Relaxed structures from a DFT study of an adatom of Co on free-standing monolayer 2H-MoSe2

They can include metastable forms and reference structures, such as a clean host or a free molecule. Learned potentials proposed many of the starting structures, and made any amorphous part.

A slab (CoMo36Se72, charge +1, net moment 2 μB), relaxed in rev-vdW-DF2:
109
Lattice="19.8217 0 0 -9.9108 17.1661 0 0 0 19" pbc="T T F"
Se 9.911 1.909 7.248
Se 8.26 4.767 7.246
Se 11.562 4.768 7.246
Se -3.304 7.626 7.25
Se 6.609 7.627 7.247
Se 9.91 7.628 7.246
Se 13.212 7.628 7.247
Se -1.653 10.489 7.25
Se 1.653 10.489 7.25
Se 0 1.878 7.349
Se 3.301 1.905 7.285
Se 6.603 1.91 7.26
Se 13.219 1.91 7.26
Se 16.521 1.906 7.285
Se -1.653 4.75 7.279
Se 1.653 4.75 7.28
Se 4.956 4.763 7.26
Se 14.865 4.763 7.26
Se 0 7.616 7.26
Se 3.304 7.625 7.251
Se -4.959 10.491 7.25
Se 4.958 10.491 7.25
Se 8.264 10.491 7.259
Se 11.557 10.491 7.259
Se -6.622 13.358 7.28
Se -3.314 13.357 7.259
Se 0 13.353 7.25
Se 3.315 13.357 7.26
Se 6.622 13.358 7.279
Se 9.911 13.352 7.285
Se -8.284 16.226 7.348
Se -4.97 16.222 7.28
Se -1.654 16.214 7.251
Se 1.655 16.214 7.251
Se 4.97 16.221 7.281
Se 8.284 16.226 7.348
Mo 6.616 0.004 8.934
Mo 9.911 0.002 8.922
Mo 13.206 0.004 8.934
Mo 4.962 2.864 8.948
Mo 8.263 2.864 8.924
Mo 11.56 2.864 8.924
Mo 14.861 2.864 8.948
Mo 0 5.715 8.946
Mo 3.312 5.726 8.934
Mo 6.612 5.722 8.924
Mo 9.911 5.721 8.92
Mo 13.209 5.723 8.924
Mo 16.509 5.727 8.933
Mo -1.654 8.581 8.924
Mo 1.654 8.581 8.925
Mo 4.957 8.581 8.921
Mo 8.26 8.577 8.924
Mo 11.56 8.577 8.924
Mo 14.864 8.581 8.921
Mo -3.306 11.443 8.924
Mo 0 11.444 8.921
Mo 3.306 11.443 8.925
Mo 6.607 11.433 8.933
Mo 9.911 11.436 8.947
Mo 13.214 11.433 8.933
Mo -4.96 14.307 8.946
Mo -1.652 14.307 8.925
Mo 1.652 14.307 8.925
Mo 4.96 14.307 8.946
Mo 0 -0.001 9.039
Mo 3.317 0.026 8.979
Mo 16.505 0.026 8.979
Mo 1.681 2.859 8.979
Mo 18.14 2.859 8.979
Mo 8.275 14.279 8.978
Mo 11.547 14.279 8.978
Se 6.627 1.912 10.608
Se 9.912 1.908 10.596
Se 13.196 1.912 10.608
Se -1.673 4.799 10.622
Se 1.671 4.799 10.622
Se 4.969 4.782 10.608
Se 8.264 4.77 10.597
Se 11.558 4.771 10.597
Se 14.852 4.782 10.607
Se -3.309 7.638 10.6
Se 0 7.638 10.603
Se 3.308 7.638 10.6
Se 6.609 7.627 10.596
Se 9.911 7.622 10.596
Se 13.213 7.628 10.596
Se -4.95 10.481 10.6
Se -1.651 10.49 10.595
Se 1.651 10.49 10.596
Se 4.949 10.481 10.6
Se 8.254 10.47 10.608
Se 11.567 10.47 10.608
Se -6.59 13.317 10.621
Se -3.296 13.346 10.603
Se 0 13.35 10.596
Se 3.296 13.346 10.603
Se 6.59 13.317 10.622
Se -4.918 16.213 10.622
Se -1.641 16.211 10.6
Se 1.642 16.211 10.601
Se 4.919 16.213 10.622
Se 3.336 1.925 10.652
Se 16.486 1.926 10.651
Se 0 2.039 10.71
Se 9.911 13.313 10.651
Se -8.144 16.144 10.709
Se 8.145 16.144 10.709
Co -9.91 17.163 11.754

A slab (CoMo36Se72, net moment 1 μB), relaxed in rev-vdW-DF2:
109
Lattice="19.8217 0 0 -9.9108 17.1661 0 0 0 19" pbc="T T F"
Se 3.304 1.907 7.343
Se 6.605 1.908 7.321
Se 9.911 1.909 7.312
Se 13.218 1.909 7.321
Se 16.519 1.907 7.344
Se -1.65 4.751 7.337
Se 1.65 4.752 7.336
Se 4.956 4.763 7.323
Se 8.26 4.77 7.312
Se 11.563 4.77 7.313
Se 14.867 4.763 7.324
Se -3.303 7.625 7.314
Se 0 7.616 7.322
Se 3.303 7.625 7.313
Se 6.609 7.631 7.313
Se 9.911 7.634 7.313
Se 13.213 7.631 7.314
Se -4.956 10.491 7.314
Se -1.652 10.486 7.312
Se 1.652 10.486 7.312
Se 4.956 10.491 7.313
Se 8.264 10.499 7.324
Se 11.558 10.5 7.324
Se 0 13.349 7.311
Se -6.614 13.359 7.335
Se -3.309 13.353 7.319
Se 3.308 13.353 7.318
Se 6.613 13.359 7.335
Se 9.91 13.365 7.349
Se -4.963 16.215 7.334
Se -1.652 16.211 7.312
Se 1.653 16.211 7.312
Se 4.962 16.215 7.334
Se 0 1.87 7.41
Se -8.277 16.228 7.393
Se 8.276 16.228 7.393
Mo 3.324 0.019 9.028
Mo 6.618 0 8.992
Mo 9.911 -0.001 8.983
Mo 13.203 0 8.992
Mo 16.497 0.018 9.028
Mo 1.685 2.86 9.029
Mo 4.963 2.861 9.007
Mo 8.262 2.863 8.986
Mo 11.56 2.863 8.987
Mo 14.859 2.861 9.007
Mo 18.138 2.86 9.03
Mo -3.307 5.726 8.995
Mo 0 5.715 9.005
Mo 3.308 5.726 8.994
Mo 6.611 5.724 8.987
Mo 9.911 5.724 8.985
Mo 13.211 5.724 8.988
Mo -4.955 8.583 8.986
Mo -1.653 8.581 8.987
Mo 1.653 8.58 8.987
Mo 4.955 8.582 8.985
Mo 8.26 8.584 8.988
Mo 11.562 8.585 8.988
Mo -6.602 11.438 8.994
Mo -3.302 11.441 8.986
Mo 0 11.441 8.984
Mo 3.301 11.441 8.986
Mo 6.602 11.438 8.993
Mo 9.911 11.447 9.009
Mo -4.952 14.304 9.003
Mo -1.65 14.303 8.985
Mo 1.649 14.303 8.985
Mo 4.951 14.303 9.003
Mo 8.257 14.291 9.03
Mo 11.562 14.292 9.03
Mo 9.91 17.139 9.084
Se 3.328 1.917 10.703
Se 6.623 1.908 10.667
Se 9.911 1.907 10.657
Se 13.199 1.908 10.668
Se 16.494 1.917 10.704
Se -1.667 4.79 10.68
Se 1.669 4.79 10.679
Se 4.965 4.778 10.667
Se 8.263 4.771 10.658
Se 11.559 4.771 10.659
Se 14.857 4.778 10.668
Se -3.306 7.636 10.663
Se 0 7.634 10.664
Se 3.306 7.635 10.662
Se 6.608 7.631 10.658
Se 9.911 7.629 10.659
Se 13.214 7.631 10.659
Se -4.948 10.484 10.662
Se -1.65 10.489 10.658
Se 1.65 10.488 10.658
Se 4.948 10.483 10.661
Se 8.254 10.484 10.668
Se 11.567 10.484 10.668
Se -6.589 13.327 10.678
Se -3.294 13.345 10.664
Se 0 13.347 10.657
Se 3.293 13.345 10.663
Se 6.587 13.326 10.679
Se 9.91 13.342 10.702
Se -4.921 16.211 10.678
Se -1.642 16.209 10.66
Se 1.642 16.209 10.66
Se 4.92 16.21 10.678
Se 0.002 2.028 10.786
Se -8.134 16.156 10.787
Se 8.131 16.153 10.789
Co 9.907 17.133 11.689

A slab (CoMo36Se72, charge -1, net moment 2 μB), relaxed in r2SCAN+rVV10:
109
Lattice="19.822 0 0 -9.911 17.1663 0 0 0 19" pbc="T T F"
Se 3.306 1.905 7.339
Se 6.606 1.907 7.325
Se 9.912 1.907 7.313
Se 13.218 1.907 7.325
Se 16.518 1.905 7.339
Se -1.648 4.751 7.338
Se 1.652 4.751 7.338
Se 4.957 4.762 7.326
Se 8.26 4.768 7.314
Se 11.564 4.768 7.314
Se 14.868 4.762 7.326
Se -3.301 7.626 7.316
Se 0.002 7.618 7.321
Se 3.304 7.626 7.316
Se 6.611 7.63 7.313
Se 9.912 7.633 7.314
Se 13.214 7.63 7.313
Se -4.953 10.49 7.316
Se -1.65 10.487 7.314
Se 1.653 10.487 7.314
Se 4.956 10.49 7.316
Se 8.266 10.499 7.327
Se 11.559 10.499 7.327
Se 0.001 13.348 7.314
Se -6.613 13.36 7.34
Se -3.306 13.352 7.319
Se 3.309 13.352 7.319
Se 6.616 13.36 7.34
Se 9.913 13.364 7.345
Se -4.96 16.214 7.337
Se -1.65 16.209 7.316
Se 1.653 16.209 7.316
Se 4.963 16.214 7.337
Se 0.002 1.868 7.41
Se -8.268 16.226 7.388
Se 8.271 16.226 7.388
Mo 3.328 0.025 9.011
Mo 9.912 0.001 8.97
Mo 16.497 0.026 9.01
Mo 1.696 2.856 9.01
Mo 4.959 2.857 8.992
Mo 8.267 2.862 8.972
Mo 11.558 2.862 8.972
Mo 14.866 2.857 8.991
Mo 18.128 2.856 9.009
Mo -3.305 5.726 8.978
Mo 0.002 5.722 8.99
Mo 3.308 5.727 8.978
Mo 6.613 5.726 8.972
Mo 9.912 5.723 8.969
Mo 13.211 5.726 8.972
Mo -1.647 8.581 8.972
Mo 1.65 8.581 8.972
Mo 4.959 8.58 8.97
Mo 8.259 8.581 8.972
Mo 11.566 8.581 8.973
Mo 14.866 8.58 8.97
Mo -6.599 11.436 8.978
Mo -3.298 11.443 8.972
Mo 0.002 11.44 8.969
Mo 3.301 11.443 8.972
Mo 6.602 11.436 8.978
Mo 9.913 11.453 8.993
Mo -4.945 14.3 8.989
Mo -1.65 14.299 8.972
Mo 1.653 14.299 8.972
Mo 4.948 14.301 8.989
Mo 8.27 14.291 9.012
Mo 11.555 14.291 9.013
Mo -3.291 17.163 8.978
Mo 3.294 17.163 8.978
Mo 9.913 17.124 9.058
Se 6.624 1.907 10.635
Se 9.912 1.906 10.628
Se 13.201 1.907 10.634
Se -1.664 4.785 10.644
Se 1.667 4.785 10.644
Se 4.966 4.777 10.633
Se 8.264 4.77 10.627
Se 11.561 4.77 10.626
Se 14.859 4.777 10.633
Se -3.303 7.634 10.629
Se 0.002 7.635 10.634
Se 3.306 7.635 10.629
Se 6.609 7.63 10.628
Se 9.912 7.629 10.627
Se 13.215 7.63 10.628
Se -4.946 10.484 10.629
Se -1.648 10.488 10.628
Se 1.651 10.488 10.628
Se 4.949 10.484 10.629
Se 8.256 10.484 10.635
Se 11.569 10.483 10.635
Se -6.59 13.329 10.643
Se -3.291 13.343 10.635
Se 0.002 13.346 10.627
Se 3.294 13.343 10.635
Se 6.594 13.329 10.643
Se -4.922 16.209 10.646
Se -1.641 16.207 10.629
Se 1.644 16.207 10.629
Se 4.926 16.209 10.645
Se 3.331 1.917 10.677
Se 16.494 1.917 10.676
Se 0.001 2.008 10.743
Se 9.913 13.339 10.677
Se -8.139 16.159 10.766
Se 8.142 16.16 10.765
Co 9.915 17.111 11.687

A slab (CoMo36Se72, charge -1), relaxed in rev-vdW-DF2:
109
Lattice="19.8217 0 0 -9.9108 17.1661 0 0 0 19" pbc="T T F"
Se 9.911 1.907 7.343
Se 8.257 4.767 7.344
Se 11.564 4.767 7.344
Se -3.302 7.63 7.34
Se 0 7.626 7.344
Se 3.302 7.63 7.34
Se 6.607 7.63 7.343
Se 9.911 7.632 7.344
Se 13.215 7.63 7.343
Se -4.954 10.492 7.34
Se -1.651 10.491 7.339
Se 1.651 10.491 7.339
Se 4.954 10.492 7.34
Se -3.306 13.353 7.344
Se 0 13.35 7.339
Se 3.306 13.353 7.344
Se -1.652 16.21 7.34
Se 1.652 16.21 7.34
Se 0 1.888 7.399
Se 3.298 1.904 7.365
Se 6.599 1.906 7.35
Se 13.222 1.906 7.35
Se 16.523 1.904 7.365
Se -1.648 4.763 7.354
Se 1.648 4.763 7.354
Se 4.951 4.762 7.35
Se 14.871 4.762 7.35
Se 8.262 10.498 7.35
Se 11.56 10.498 7.35
Se -6.609 13.357 7.354
Se 6.609 13.357 7.354
Se 9.911 13.358 7.365
Se -8.276 16.222 7.399
Se -4.962 16.211 7.354
Se 4.962 16.211 7.354
Se 8.276 16.222 7.399
Mo 3.32 0.009 9.041
Mo 16.502 0.009 9.041
Mo 1.668 2.871 9.041
Mo 4.954 2.861 9.031
Mo 8.259 2.86 9.016
Mo 11.563 2.86 9.016
Mo 14.867 2.86 9.031
Mo 18.154 2.871 9.041
Mo -3.303 5.731 9.018
Mo 0 5.728 9.025
Mo 3.303 5.731 9.018
Mo 6.606 5.723 9.016
Mo 9.911 5.722 9.014
Mo 13.215 5.723 9.016
Mo -4.952 8.585 9.013
Mo -1.651 8.587 9.013
Mo 1.651 8.587 9.013
Mo 4.953 8.585 9.012
Mo 8.258 8.584 9.016
Mo 11.564 8.584 9.016
Mo -6.599 11.44 9.018
Mo -3.3 11.443 9.013
Mo 0 11.444 9.011
Mo 3.3 11.443 9.013
Mo 6.599 11.44 9.018
Mo 9.911 11.445 9.031
Mo -4.95 14.302 9.025
Mo -1.649 14.303 9.013
Mo 1.649 14.303 9.013
Mo 4.95 14.302 9.025
Mo 8.258 14.287 9.041
Mo 11.563 14.287 9.041
Mo -3.296 17.161 9.018
Mo 0 17.163 9.012
Mo 3.296 17.161 9.018
Mo 0 0 9.068
Se 3.308 1.91 10.718
Se 6.612 1.904 10.692
Se 9.911 1.904 10.685
Se 13.21 1.904 10.691
Se 16.514 1.91 10.718
Se -1.66 4.789 10.699
Se 1.66 4.789 10.7
Se 4.955 4.774 10.691
Se 8.259 4.768 10.686
Se 11.563 4.768 10.686
Se 14.867 4.774 10.692
Se -3.303 7.637 10.688
Se 0 7.638 10.689
Se 3.303 7.637 10.688
Se 6.605 7.631 10.685
Se 9.911 7.63 10.686
Se 13.217 7.631 10.685
Se -4.948 10.487 10.688
Se -1.649 10.492 10.685
Se 1.649 10.492 10.685
Se 4.948 10.487 10.687
Se 8.254 10.488 10.691
Se 11.568 10.488 10.692
Se -6.594 13.334 10.699
Se -3.296 13.347 10.689
Se 0 13.349 10.685
Se 3.296 13.347 10.689
Se 6.594 13.334 10.699
Se 9.911 13.347 10.718
Se -4.934 16.209 10.699
Se -1.645 16.208 10.688
Se 1.645 16.208 10.687
Se 4.934 16.209 10.699
Se 0 2.011 10.805
Se -8.169 16.161 10.805
Se 8.169 16.16 10.805
Co 0 0 11.661
